Relaxed point defects in Ti3Zr2Br10Hg3 (Cm)

Each is one defect in a periodic cell, named by the atoms that it adds and removes. Nearby atoms may have rearranged, and its site needn't be the most stable one. Unless it was free, the lattice is the bulk crystal's, which may come from another functional.

One Zr vacancy (Br30Hg9Ti9Zr5, charge -2, atomic moments summing to 3.3 μB), relaxed in r2SCAN+rVV10:
53
Lattice="9.0209 8.6912 0.0077 9.0209 -8.6912 0.0077 8.0095 0 -9.7443" pbc="T T T"
Ti 17.014 -8.67 -9.735
Ti 20.178 -3.377 -9.732
Br 15.998 -3.507 -8.066
Br 12.965 -5.216 -7.952
Br 18.971 -5.111 -8.032
Br 13.1 -1.746 -8.032
Br 19.031 -1.735 -8.039
Br 9.986 0.024 -7.955
Br 15.98 0.008 -8.027
Br 19.04 1.7 -8.028
Br 16.001 3.563 -7.97
Br 19.031 5.179 -7.975
Br 16.095 6.968 -7.973
Br 16.062 -6.979 -7.947
Br 22.039 0.001 -7.905
Br 13.016 1.808 -7.927
Br 13.038 5.198 -7.939
Hg 18.026 -0.07 -4.966
Hg 15.095 -1.678 -4.926
Hg 12.018 -0.067 -4.853
Hg 15.068 1.609 -4.892
Hg 12 7.018 -4.872
Hg 12.015 -7.076 -4.845
Hg 6.03 -0.052 -4.833
Hg 9.019 1.599 -4.801
Hg 9.035 -1.686 -4.696
Br 14.047 -3.492 -1.79
Br 17.112 -1.722 -1.752
Br 1.974 0.024 -1.784
Br 14.029 -0.004 -1.825
Br 17.082 1.709 -1.786
Br 5.017 1.807 -1.814
Br 13.97 3.477 -1.789
Br 7.991 3.565 -1.766
Br 11.021 5.179 -1.752
Br 10.965 -5.112 -1.701
Br 7.985 -3.52 -1.687
Br 5.096 -1.743 -1.708
Br 11.026 -1.736 -1.688
Br 7.97 0.009 -1.706
Br 11.036 1.698 -1.704
Ti 8.879 -5.277 0.005
Ti 6.012 -3.641 0.001
Zr 3.025 -1.716 0.002
Zr 15.054 -1.73 0.01
Ti 12.129 -0.088 0.009
Ti 5.936 0.189 0.004
Zr 15.043 1.726 0.004
Zr 3.013 1.786 -0.001
Zr 8.924 1.785 0.005
Ti 5.998 3.499 0.002
Ti 12.026 3.458 0.007
Ti 9.042 5.234 0.006

One Zr vacancy (Br30Hg9Ti9Zr5, charge -4), relaxed in r2SCAN+rVV10:
53
Lattice="9.0209 8.6912 0.0077 9.0209 -8.6912 0.0077 8.0095 0 -9.7443" pbc="T T T"
Ti 13.951 0.102 -9.737
Br 15.997 -3.501 -8.066
Br 19.034 -1.712 -8.086
Br 16.066 -6.962 -7.95
Br 18.991 -5.129 -8.019
Br 13.077 -1.736 -8.017
Br 15.981 0.004 -8.018
Br 19.079 1.734 -8.023
Br 13.04 1.777 -7.952
Br 13.01 5.172 -7.958
Br 19.002 5.165 -7.979
Br 16.074 6.954 -8
Br 12.98 -5.179 -7.946
Br 9.969 0.008 -7.947
Br 22.029 0.013 -7.902
Br 15.984 3.547 -7.936
Hg 18.033 -0.087 -4.984
Hg 15.106 -1.656 -4.915
Hg 15.062 1.619 -4.918
Hg 12.017 6.986 -4.853
Hg 12.033 -7.129 -4.834
Hg 12.004 -0.07 -4.823
Hg 6.042 -0.001 -4.824
Hg 9.067 1.593 -4.792
Hg 9.023 -1.677 -4.655
Br 14.022 -3.519 -1.773
Br 1.958 0.008 -1.794
Br 14.025 0.013 -1.833
Br 17.084 1.725 -1.786
Br 5.043 1.779 -1.789
Br 7.973 3.549 -1.805
Br 13.986 3.511 -1.793
Br 10.994 5.165 -1.751
Br 10.987 -5.129 -1.719
Br 7.983 -3.513 -1.694
Br 5.074 -1.735 -1.719
Br 11.048 -1.714 -1.686
Br 17.094 -1.737 -1.727
Br 7.979 -0.004 -1.705
Br 11.074 1.739 -1.711
Ti 8.994 -8.649 0.007
Ti 8.949 -5.273 0.004
Ti 5.977 -3.564 -0.002
Ti 12.105 -3.421 0.007
Zr 3.012 -1.741 0.002
Zr 15.008 -1.736 0.009
Ti 12.121 0.004 0
Zr 3.017 1.77 -0.003
Zr 8.973 1.823 0.003
Zr 15.044 1.758 0.003
Ti 6.023 3.488 0.002
Ti 12.06 3.472 0.009
Ti 8.987 5.167 0.008

One Zr vacancy (Br30Hg9Ti9Zr5, charge -1, atomic moments summing to 2.6 μB), loosely relaxed in r2SCAN+rVV10:
53
Lattice="9.0209 8.6912 0.0077 9.0209 -8.6912 0.0077 8.0095 0 -9.7443" pbc="T T T"
Ti 17.009 -8.672 -9.735
Ti 20.117 -3.379 -9.733
Ti 13.965 0.13 -9.734
Br 15.995 -3.516 -8.057
Br 19.052 -1.728 -8.056
Br 16.066 -6.97 -7.957
Br 12.978 -5.201 -7.975
Br 18.987 -5.117 -8.033
Br 13.089 -1.754 -8.038
Br 9.976 0.014 -7.954
Br 15.985 0.001 -8.026
Br 19.046 1.707 -8.023
Br 13.024 1.79 -7.955
Br 15.999 3.556 -7.974
Br 13.018 5.191 -7.967
Br 19.022 5.174 -7.978
Br 16.083 6.968 -7.977
Br 22.038 0.01 -7.913
Hg 18.023 -0.062 -4.956
Hg 15.084 -1.677 -4.915
Hg 12.014 -0.059 -4.866
Hg 15.061 1.616 -4.882
Hg 12.006 7.017 -4.876
Hg 12.034 -7.074 -4.841
Hg 6.034 -0.026 -4.845
Hg 9.009 1.609 -4.804
Hg 9.031 -1.677 -4.719
Br 14.03 -3.501 -1.762
Br 1.965 0.014 -1.785
Br 14.028 0.005 -1.819
Br 17.086 1.718 -1.778
Br 5.025 1.787 -1.779
Br 13.985 3.492 -1.766
Br 7.988 3.556 -1.759
Br 11.012 5.174 -1.75
Br 10.983 -5.117 -1.698
Br 7.992 -3.516 -1.687
Br 5.086 -1.747 -1.701
Br 11.047 -1.73 -1.677
Br 17.101 -1.722 -1.75
Br 7.974 -0.001 -1.697
Br 11.039 1.706 -1.709
Ti 8.91 -5.267 0.004
Ti 6.037 -3.594 -0.001
Zr 3.009 -1.724 0.002
Zr 15.051 -1.729 0.009
Ti 12.124 -0.067 0.007
Zr 15.048 1.732 0.003
Zr 2.998 1.763 0.001
Zr 8.935 1.777 0.008
Ti 6.004 3.495 0.005
Ti 12.024 3.462 0.007
Ti 9.03 5.235 0.006

One Zr vacancy (Br30Hg9Ti9Zr5, charge -3, atomic moments summing to 0.7 μB), loosely relaxed in r2SCAN+rVV10:
53
Lattice="9.0209 8.6912 0.0077 9.0209 -8.6912 0.0077 8.0095 0 -9.7443" pbc="T T T"
Br 18.964 -5.102 -8.008
Br 15.988 -3.499 -8.026
Br 13.093 -1.731 -8.019
Br 19.059 -1.715 -8.035
Br 9.972 0.025 -7.951
Br 15.989 0.012 -8.025
Br 19.05 1.713 -8.019
Br 13.014 1.816 -7.952
Br 16.004 3.55 -7.978
Br 19.013 5.178 -7.979
Br 16.096 6.964 -7.964
Br 16.05 -6.976 -7.932
Br 12.968 -5.219 -7.938
Br 22.05 -0.012 -7.9
Br 13.042 5.194 -7.929
Hg 18.03 -0.093 -4.977
Hg 15.105 -1.681 -4.928
Hg 15.059 1.602 -4.91
Hg 12.012 6.982 -4.871
Hg 12.036 -7.125 -4.837
Hg 12.007 -0.064 -4.844
Hg 6.044 -0.019 -4.831
Hg 9.042 1.592 -4.799
Hg 9.026 -1.688 -4.664
Br 14.052 -3.499 -1.8
Br 17.113 -1.729 -1.763
Br 1.961 0.024 -1.792
Br 14.043 -0.017 -1.832
Br 17.07 1.714 -1.806
Br 5.017 1.815 -1.789
Br 13.976 3.478 -1.801
Br 7.992 3.55 -1.758
Br 10.96 -5.102 -1.725
Br 7.98 -3.502 -1.719
Br 5.09 -1.73 -1.721
Br 11.056 -1.72 -1.706
Br 7.983 0.005 -1.701
Br 11.046 1.713 -1.713
Br 11.003 5.178 -1.75
Ti 8.879 -5.283 0.004
Ti 5.98 -3.619 0.003
Ti 12.159 -3.394 0.011
Zr 3.019 -1.723 0.001
Zr 15.069 -1.744 0.009
Ti 12.133 -0.045 0.005
Ti 18.009 0.026 0.014
Ti 5.933 0.152 0.005
Zr 15.036 1.723 0.002
Zr 2.986 1.794 -0.002
Zr 8.946 1.778 0.005
Ti 6.012 3.524 0.004
Ti 12.033 3.462 0.007
Ti 9.006 5.227 0.007

One Ti vacancy (Br30Hg9Ti8Zr6, charge +2), relaxed in r2SCAN+rVV10:
53
Lattice="9.0209 8.6912 0.0077 9.0209 -8.6912 0.0077 8.0095 0 -9.7443" pbc="T T T"
Zr 23.022 -1.928 -9.729
Br 18.956 -5.216 -8.067
Br 18.955 5.22 -8.063
Br 16.02 -6.876 -8.048
Br 12.944 -5.083 -7.988
Br 15.988 -3.461 -7.963
Br 13.111 -1.721 -7.994
Br 19.108 -1.743 -8.004
Br 10.027 0.004 -7.99
Br 16.018 0.003 -7.966
Br 22.068 0.003 -8.03
Br 13.111 1.727 -7.995
Br 19.108 1.748 -8.004
Br 15.989 3.462 -7.96
Br 12.941 5.088 -7.984
Br 16.021 6.879 -8.039
Hg 6.032 -0.014 -4.952
Hg 12.062 -7.059 -4.854
Hg 9.03 -1.653 -4.882
Hg 12.034 -0.003 -4.889
Hg 9.044 1.628 -4.865
Hg 12.052 7.037 -4.87
Hg 15.053 -1.658 -4.822
Hg 18.041 -0.015 -4.84
Hg 15.078 1.639 -4.814
Br 7.979 -3.457 -1.776
Br 2.02 0.002 -1.761
Br 8.006 0.003 -1.771
Br 5.109 1.728 -1.75
Br 7.979 3.467 -1.776
Br 13.954 3.608 -1.752
Br 10.947 -5.216 -1.671
Br 13.956 -3.601 -1.746
Br 17.042 -1.803 -1.672
Br 5.106 -1.718 -1.749
Br 11.107 -1.74 -1.729
Br 14.056 0.002 -1.693
Br 11.105 1.748 -1.729
Br 17.036 1.816 -1.689
Br 10.944 5.222 -1.665
Ti 8.857 -5.087 0
Ti 12.006 -3.499 0.007
Ti 6.036 -3.45 0
Zr 3.122 -1.675 0
Zr 9.051 -1.749 0.004
Ti 6.023 0.004 0.004
Ti 12.029 0.004 0.01
Zr 3.122 1.679 -0.003
Zr 9.048 1.754 0.003
Zr 15.008 1.935 0.006
Ti 6.037 3.455 0.003
Ti 12.006 3.503 0.006
Ti 8.856 5.09 0.008

One Ti vacancy (Br30Hg9Ti8Zr6, charge -2, atomic moments summing to 1.3 μB), loosely relaxed in r2SCAN+rVV10:
53
Lattice="9.0209 8.6912 0.0077 9.0209 -8.6912 0.0077 8.0095 0 -9.7443" pbc="T T T"
Br 16.052 -6.924 -7.996
Br 19.011 -5.19 -8.018
Br 12.968 -5.149 -7.956
Br 15.98 -3.487 -7.967
Br 13.104 -1.736 -7.977
Br 19.079 -1.745 -7.984
Br 10.027 0.003 -7.983
Br 16.002 0.004 -7.951
Br 21.985 0.017 -7.961
Br 13.098 1.746 -7.98
Br 19.075 1.755 -7.987
Br 15.981 3.491 -7.967
Br 12.971 5.154 -7.958
Br 19.01 5.199 -8.014
Br 16.045 6.928 -7.99
Hg 6.024 -0.029 -4.961
Hg 9.012 -1.662 -4.902
Hg 12.028 -0.016 -4.893
Hg 9.039 1.613 -4.909
Hg 12.052 -7.063 -4.842
Hg 15.06 -1.67 -4.788
Hg 18.033 -0.021 -4.804
Hg 15.093 1.631 -4.802
Hg 12.023 7.053 -4.805
Br 7.97 -3.485 -1.775
Br 13.985 -3.531 -1.775
Br 5.103 -1.738 -1.771
Br 2.017 0.004 -1.769
Br 7.992 0.003 -1.794
Br 13.974 0.009 -1.764
Br 5.098 1.744 -1.771
Br 7.971 3.495 -1.779
Br 13.98 3.546 -1.787
Br 11.002 -5.186 -1.725
Br 17.064 -1.755 -1.729
Br 11.077 -1.743 -1.75
Br 11.075 1.753 -1.749
Br 17.071 1.766 -1.738
Br 11 5.197 -1.718
Ti 8.953 -5.151 -0.002
Ti 5.98 -3.492 0.002
Ti 12.038 -3.483 0.007
Zr 15.013 -1.774 0.014
Zr 3.104 -1.714 -0.002
Zr 9.029 -1.742 0.002
Ti 6.008 0.004 -0.001
Ti 11.993 0.005 0.01
Zr 3.092 1.722 -0.008
Zr 9.023 1.752 -0.001
Zr 15.019 1.798 0.005
Ti 5.986 3.491 -0.001
Ti 12.038 3.491 0.005
Ti 8.946 5.153 0.005

One Ti vacancy (Br30Hg9Ti8Zr6, charge -4), relaxed in r2SCAN+rVV10:
53
Lattice="9.0209 8.6912 0.0077 9.0209 -8.6912 0.0077 8.0095 0 -9.7443" pbc="T T T"
Br 16.051 -6.909 -7.983
Br 19.005 -5.153 -8.006
Br 15.993 -3.5 -7.959
Br 13.084 -1.739 -7.982
Br 19.08 -1.729 -7.983
Br 9.999 0.008 -7.98
Br 15.99 0.009 -7.955
Br 21.995 0.011 -7.968
Br 19.075 1.742 -7.989
Br 13.082 1.756 -7.979
Br 15.998 3.514 -7.96
Br 19.004 5.163 -7.994
Br 16.056 6.937 -7.999
Br 12.97 -5.146 -7.948
Br 12.973 5.156 -7.945
Hg 6.041 -0.066 -4.968
Hg 9.053 1.589 -4.958
Hg 8.972 -1.673 -4.919
Hg 12.026 -0.024 -4.892
Hg 12.049 -7.086 -4.832
Hg 18.025 -0.026 -4.767
Hg 15.079 1.617 -4.784
Hg 12.016 7.052 -4.776
Hg 15.08 -1.67 -4.741
Br 7.985 -3.5 -1.785
Br 13.985 -3.533 -1.792
Br 5.085 -1.739 -1.766
Br 11.077 -1.728 -1.757
Br 1.996 0.005 -1.788
Br 7.982 0.007 -1.794
Br 13.987 0.01 -1.758
Br 11.074 1.742 -1.754
Br 5.088 1.758 -1.778
Br 7.986 3.521 -1.788
Br 13.987 3.546 -1.796
Br 10.993 -5.147 -1.743
Br 17.07 -1.758 -1.74
Br 17.08 1.765 -1.723
Br 10.996 5.158 -1.742
Ti 9.003 -5.139 -0.002
Ti 6.013 -3.485 0.002
Ti 12.039 -3.476 0.007
Zr 3.041 -1.763 -0.006
Zr 9.014 -1.76 0.001
Zr 15.016 -1.799 0.01
Ti 5.989 0.015 -0.003
Ti 12.021 0.005 0.005
Zr 3.05 1.772 -0.012
Zr 9.008 1.776 -0.004
Zr 15.017 1.814 0.008
Ti 6.019 3.493 -0.002
Ti 12.04 3.491 0.004
Ti 9.013 5.154 0.007

One Ti vacancy (Br30Hg9Ti8Zr6, charge -1, atomic moments summing to 2.1 μB), loosely relaxed in r2SCAN+rVV10:
53
Lattice="9.0209 8.6912 0.0077 9.0209 -8.6912 0.0077 8.0095 0 -9.7443" pbc="T T T"
Br 16.051 -6.947 -7.993
Br 12.984 -5.158 -7.98
Br 19 -5.195 -8.011
Br 15.983 -3.49 -7.968
Br 13.085 -1.729 -7.979
Br 19.083 -1.748 -7.984
Br 10.017 0.005 -7.975
Br 16.001 0.004 -7.957
Br 22.01 0.007 -7.965
Br 13.085 1.739 -7.981
Br 19.082 1.755 -7.984
Br 15.984 3.494 -7.968
Br 12.981 5.164 -7.978
Br 18.998 5.2 -8.008
Br 16.049 6.954 -7.991
Hg 6.025 -0.022 -4.959
Hg 9.016 -1.661 -4.899
Hg 12.027 -0.015 -4.89
Hg 9.038 1.617 -4.902
Hg 12.055 -7.065 -4.831
Hg 15.056 -1.66 -4.801
Hg 18.034 -0.018 -4.814
Hg 15.087 1.638 -4.805
Hg 12.031 7.045 -4.821
Br 7.973 -3.488 -1.772
Br 13.995 -3.525 -1.758
Br 5.08 -1.732 -1.766
Br 11.081 -1.744 -1.75
Br 2.012 0.003 -1.781
Br 7.99 0.003 -1.786
Br 13.997 0.005 -1.76
Br 5.082 1.742 -1.77
Br 11.08 1.754 -1.75
Br 7.974 3.498 -1.773
Br 13.996 3.535 -1.759
Br 10.991 -5.195 -1.73
Br 17.07 -1.732 -1.734
Br 17.07 1.74 -1.735
Br 10.99 5.203 -1.724
Ti 8.934 -5.159 -0.001
Ti 5.987 -3.462 0.004
Ti 12.029 -3.5 0.006
Zr 15.057 -1.786 0.01
Zr 3.067 -1.708 -0.001
Zr 9.032 -1.747 0.003
Ti 5.999 0.005 -0.001
Ti 11.999 0.005 0.01
Zr 3.066 1.716 -0.007
Zr 9.03 1.754 0.001
Zr 15.057 1.797 0.008
Ti 5.988 3.47 0.001
Ti 12.03 3.506 0.004
Ti 8.933 5.166 0.006

One Ti vacancy (Br30Hg9Ti8Zr6, charge -3, atomic moments summing to 1 μB), loosely relaxed in r2SCAN+rVV10:
53
Lattice="9.0209 8.6912 0.0077 9.0209 -8.6912 0.0077 8.0095 0 -9.7443" pbc="T T T"
Ti 14.044 -3.451 -9.738
Br 16.04 -6.914 -7.983
Br 19.007 -5.193 -7.987
Br 12.965 -5.134 -7.977
Br 13.087 -1.727 -7.952
Br 19.078 -1.733 -7.962
Br 22.009 0.007 -7.97
Br 13.086 1.748 -7.95
Br 19.077 1.748 -7.964
Br 12.967 5.149 -7.979
Br 19.002 5.201 -7.982
Br 16.047 6.936 -8
Br 16.011 -3.489 -7.945
Br 9.961 0.007 -7.946
Br 16.002 0.009 -7.94
Br 16.012 3.505 -7.95
Hg 6.035 -0.063 -4.966
Hg 8.981 -1.676 -4.918
Hg 12.024 -0.03 -4.897
Hg 9.043 1.595 -4.935
Hg 12.051 -7.08 -4.823
Hg 15.078 -1.673 -4.775
Hg 18.026 -0.025 -4.778
Hg 15.081 1.616 -4.797
Hg 12.011 7.041 -4.792
Br 10.995 -5.189 -1.757
Br 8 -3.491 -1.792
Br 13.976 -3.542 -1.757
Br 5.088 -1.731 -1.795
Br 11.077 -1.731 -1.771
Br 1.956 0.006 -1.821
Br 7.994 0.006 -1.807
Br 13.999 0.009 -1.753
Br 11.077 1.747 -1.773
Br 5.087 1.751 -1.805
Br 8 3.507 -1.8
Br 13.982 3.557 -1.759
Br 10.996 5.196 -1.759
Br 17.063 -1.754 -1.74
Br 17.067 1.766 -1.725
Ti 8.987 -5.139 0.001
Ti 11.983 -3.482 0.007
Zr 15.057 -1.811 0.008
Zr 3.059 -1.685 -0.007
Zr 9.031 -1.739 0.002
Ti 5.999 0.014 -0.003
Ti 12 0.008 0.009
Zr 3.064 1.692 -0.009
Zr 9.027 1.753 -0.002
Zr 15.055 1.828 0.013
Ti 6.038 3.463 -0.002
Ti 11.988 3.495 0.005
Ti 8.991 5.156 0.001

One Br vacancy (Br29Hg9Ti9Zr6, charge -1), relaxed in r2SCAN+rVV10:
53
Lattice="9.0209 8.6912 0.0077 9.0209 -8.6912 0.0077 8.0095 0 -9.7443" pbc="T T T"
Ti 14.033 -3.486 -9.725
Zr 23.03 -1.757 -9.721
Zr 11.024 -1.737 -9.72
Ti 14.003 0.004 -9.728
Ti 20.022 -0.017 -9.721
Zr 17.021 1.749 -9.725
Zr 23.06 1.763 -9.718
Ti 20.034 3.479 -9.709
Ti 17.018 5.224 -9.718
Br 16.165 -6.882 -8.026
Br 13.006 -5.16 -7.968
Br 16.091 -3.582 -8.013
Br 19.078 -1.853 -8.015
Br 13.08 -1.743 -7.979
Br 9.981 0.087 -7.97
Br 19.074 1.724 -7.978
Br 12.988 1.769 -8.009
Br 15.969 3.533 -7.983
Br 12.88 5.11 -8.029
Br 18.998 5.173 -7.966
Br 16.063 6.97 -7.981
Br 15.98 -0.011 -7.948
Br 22.001 -0.004 -7.934
Hg 6.01 -0.004 -4.893
Hg 12.031 -0.018 -4.881
Hg 18.039 -0.023 -4.885
Hg 9.095 1.666 -4.875
Hg 12.053 -7.055 -4.849
Hg 15.052 -1.665 -4.824
Hg 9.033 -1.64 -4.833
Hg 15.052 1.627 -4.841
Hg 12.044 7.037 -4.824
Br 10.987 -5.156 -1.89
Br 7.982 -3.535 -1.765
Br 13.988 -3.527 -1.752
Br 11.081 -1.74 -1.755
Br 1.967 0.014 -1.774
Br 7.966 0.009 -1.776
Br 13.99 0.009 -1.754
Br 5.062 -1.742 -1.719
Br 17.085 -1.733 -1.715
Br 5.035 1.736 -1.738
Br 11.077 1.742 -1.712
Br 17.09 1.752 -1.744
Br 7.983 3.534 -1.729
Br 13.997 3.532 -1.714
Br 10.993 5.168 -1.709
Ti 9.15 -5.2 -0.066
Ti 11.943 -3.594 -0.062
Ti 9.015 -8.671 0.008
Zr 9.028 -1.764 -0.009
Zr 2.933 1.88 -0.037
Ti 5.983 3.47 -0.002

One interstitial Zr atom (Br30Hg9Ti9Zr7, charge +2, atomic moments summing to 1.3 μB), loosely relaxed in r2SCAN+rVV10:
55
Lattice="9.0209 8.6912 0.0077 9.0209 -8.6912 0.0077 8.0095 0 -9.7443" pbc="T T T"
Ti 16.993 -5.248 -9.732
Ti 19.99 -3.519 -9.728
Zr 16.995 -1.78 -9.731
Ti 25.994 -0.048 -9.727
Zr 10.976 1.715 -9.725
Br 19.038 1.703 -8.059
Br 16.029 -6.988 -8.008
Br 12.944 -5.185 -8.037
Br 18.96 -5.199 -7.979
Br 15.948 -3.563 -7.997
Br 13.044 -1.766 -8.013
Br 19.046 -1.765 -7.991
Br 15.962 -0.011 -7.959
Br 21.957 -0.041 -7.952
Br 13.041 1.708 -8.007
Br 15.949 3.501 -8.042
Br 12.952 5.127 -8.011
Br 18.951 5.128 -7.995
Br 16.026 6.899 -8.027
Br 9.933 -0.051 -7.941
Zr 10.97 -5.344 -5.998
Hg 13.274 -6.692 -4.888
Hg 8.861 -1.902 -4.866
Hg 14.978 -1.713 -4.852
Hg 6.407 0 -4.894
Hg 12.049 0.094 -4.898
Hg 12.028 -2.972 -4.759
Hg 14.933 1.626 -4.831
Hg 17.344 3.525 -4.812
Hg 19.22 0.899 -4.614
Br 5.029 -1.763 -1.777
Br 17.045 -1.761 -1.763
Br 1.926 -0.047 -1.76
Br 7.945 -0.045 -1.795
Br 13.949 -0.044 -1.806
Br 11.033 1.693 -1.779
Br 7.93 3.499 -1.8
Br 13.986 3.498 -1.763
Br 10.955 5.149 -1.765
Br 10.953 -5.21 -1.726
Br 7.958 -3.563 -1.733
Br 13.947 -3.572 -1.746
Br 11.032 -1.783 -1.733
Br 5.019 1.7 -1.72
Br 17.058 1.702 -1.729
Ti 11.98 3.449 -0.089
Ti 5.977 -3.476 -0.024
Zr 3 -1.78 -0.012
Zr 14.992 -1.789 -0.013
Ti 11.997 -0.053 -0.022
Ti 5.974 -0.038 -0.004
Zr 8.958 1.734 -0.05
Zr 14.996 1.687 -0.016
Ti 5.97 3.446 -0.017
Ti 8.951 5.17 -0.047

One interstitial Zr atom (Br30Hg9Ti9Zr7, charge -2, atomic moments summing to 1.4 μB), loosely relaxed in r2SCAN+rVV10:
55
Lattice="9.0209 8.6912 0.0077 9.0209 -8.6912 0.0077 8.0095 0 -9.7443" pbc="T T T"
Ti 16.99 -8.439 -9.727
Ti 17.001 -5.048 -9.722
Zr 10.995 1.924 -9.722
Br 19.015 1.865 -8.06
Br 13.015 -5.014 -7.972
Br 18.992 -4.97 -7.962
Br 15.973 -3.327 -7.978
Br 19.034 -1.547 -8
Br 15.965 0.186 -7.961
Br 21.969 0.173 -7.961
Br 13.061 1.927 -7.973
Br 15.985 3.686 -7.971
Br 12.974 5.367 -7.965
Br 16.059 7.124 -7.989
Br 16.032 -6.768 -7.931
Br 13.028 -1.557 -7.946
Br 9.959 0.194 -7.902
Br 18.968 5.365 -7.948
Zr 10.976 -5.166 -6.098
Hg 8.809 -1.686 -4.882
Hg 6.099 -0.117 -4.904
Hg 18.497 0.826 -4.911
Hg 12.789 -6.94 -4.791
Hg 12.582 -3.191 -4.805
Hg 15.08 -1.454 -4.809
Hg 15.255 1.749 -4.845
Hg 11.774 7.281 -4.845
Hg 17.488 3.92 -4.72
Br 7.939 0.166 -1.851
Br 7.952 3.703 -1.871
Br 13.978 -3.332 -1.759
Br 5.013 -1.569 -1.809
Br 11.035 -1.574 -1.796
Br 17.088 -1.535 -1.773
Br 1.951 0.206 -1.792
Br 13.982 0.175 -1.829
Br 11.05 1.897 -1.802
Br 17.078 1.934 -1.767
Br 13.992 3.695 -1.752
Br 10.985 -4.989 -1.736
Br 7.961 -3.351 -1.736
Br 5.038 1.923 -1.746
Br 10.971 5.349 -1.747
Zr 8.938 1.943 -0.066
Ti 5.968 -3.251 -0.003
Ti 12.01 -3.265 0.008
Zr 15.023 -1.566 -0.008
Zr 3.007 -1.534 0.001
Zr 8.987 -1.545 -0.017
Ti 5.966 0.113 -0.013
Ti 12.021 0.114 -0.047
Zr 15.047 1.884 -0.008
Ti 12.003 3.648 -0.009
Ti 6.038 3.714 -0.01
Ti 8.932 5.316 -0.034

One interstitial Zr atom (Br30Hg9Ti9Zr7, charge -4), relaxed in r2SCAN+rVV10:
55
Lattice="9.0209 8.6912 0.0077 9.0209 -8.6912 0.0077 8.0095 0 -9.7443" pbc="T T T"
Ti 16.86 -5.193 -9.687
Ti 19.884 -3.389 -9.707
Zr 16.872 -1.634 -9.709
Zr 10.829 1.84 -9.739
Br 18.923 1.773 -8.052
Br 12.89 -1.652 -7.996
Br 18.933 -1.636 -7.955
Br 9.822 0.051 -7.977
Br 15.823 0.132 -7.955
Br 12.905 1.829 -7.99
Br 15.865 3.62 -7.988
Br 12.859 5.256 -7.967
Br 18.818 5.288 -8.016
Br 15.94 7.01 -8.003
Br 15.925 -6.915 -7.915
Br 12.893 -5.112 -7.921
Br 18.851 -5.087 -7.92
Br 15.826 -3.43 -7.949
Br 21.863 0.067 -7.928
Zr 10.782 -5.191 -6.143
Hg 12.285 -3.128 -4.852
Hg 14.691 -1.178 -4.855
Hg 8.441 -0.894 -4.922
Hg 17.908 1.662 -4.85
Hg 14.82 1.96 -4.858
Hg 11.404 -0.133 -4.849
Hg 5.663 0.033 -4.85
Hg 12.33 -7.022 -4.729
Hg 8.78 -3.755 -4.75
Br 1.807 0.097 -1.859
Br 7.796 3.6 -1.874
Br 4.928 -1.661 -1.844
Br 16.938 -1.649 -1.812
Br 7.811 0.085 -1.789
Br 13.864 0.077 -1.816
Br 10.941 1.808 -1.786
Br 16.94 1.827 -1.764
Br 13.872 3.586 -1.767
Br 10.855 5.219 -1.815
Br 10.816 -5.066 -1.708
Br 7.832 -3.454 -1.679
Br 13.835 -3.444 -1.741
Br 10.904 -1.664 -1.73
Br 4.888 1.839 -1.737
Zr 2.895 -1.672 -0.073
Zr 8.835 1.896 -0.06
Ti 8.81 5.245 -0.076
Ti 5.784 -3.379 -0.011
Zr 14.914 -1.666 -0.007
Ti 5.809 0.071 -0.02
Ti 11.944 0.062 -0.017
Ti 17.872 0.085 -0.009
Zr 14.923 1.795 0.009
Ti 11.928 3.544 -0.005
Ti 5.88 3.588 -0.008

One interstitial Zr atom (Br30Hg9Ti9Zr7, charge +3, atomic moments summing to 0.6 μB), loosely relaxed in r2SCAN+rVV10:
55
Lattice="9.0209 8.6912 0.0077 9.0209 -8.6912 0.0077 8.0095 0 -9.7443" pbc="T T T"
Zr 10.982 1.709 -9.736
Ti 16.98 8.643 -9.733
Br 16.049 -6.987 -8.007
Br 12.988 -5.177 -8.027
Br 18.968 -5.204 -8.004
Br 15.967 -3.563 -8.005
Br 13.052 -1.765 -8.016
Br 19.049 -1.784 -8.005
Br 15.949 -0.025 -7.964
Br 19.013 1.642 -8.041
Br 13.04 1.708 -8.02
Br 15.944 3.502 -8.033
Br 12.949 5.125 -8.026
Br 18.937 5.151 -7.972
Br 16.018 6.907 -8.022
Br 9.936 -0.044 -7.94
Br 21.958 -0.045 -7.948
Zr 10.983 -5.361 -6.135
Hg 13.295 -6.665 -4.943
Hg 8.566 -1.99 -4.857
Hg 6.424 0.12 -4.867
Hg 12.169 0.072 -4.866
Hg 17.351 3.47 -4.9
Hg 11.951 -2.949 -4.828
Hg 14.931 -1.756 -4.831
Hg 14.928 1.7 -4.809
Hg 19.342 0.977 -4.57
Br 13.952 -3.566 -1.753
Br 5.029 -1.771 -1.771
Br 17.049 -1.759 -1.754
Br 1.925 -0.057 -1.769
Br 7.946 -0.041 -1.795
Br 13.957 -0.031 -1.795
Br 7.939 3.504 -1.78
Br 10.959 -5.21 -1.748
Br 7.963 -3.573 -1.743
Br 11.032 -1.783 -1.743
Br 5.022 1.701 -1.732
Br 11.042 1.697 -1.732
Br 17.066 1.699 -1.733
Br 13.973 3.496 -1.711
Br 10.959 5.132 -1.712
Ti 8.989 -5.252 0.002
Ti 5.998 -3.475 -0.022
Ti 11.984 -3.524 0
Zr 3.004 -1.77 -0.005
Zr 8.989 -1.786 0.004
Zr 14.992 -1.786 -0.013
Ti 11.999 -0.073 -0.02
Ti 5.969 -0.037 -0.01
Zr 8.946 1.726 -0.039
Zr 15.02 1.682 -0.005
Ti 5.967 3.448 -0.023
Ti 11.975 3.443 0.008
Ti 8.944 5.18 -0.033
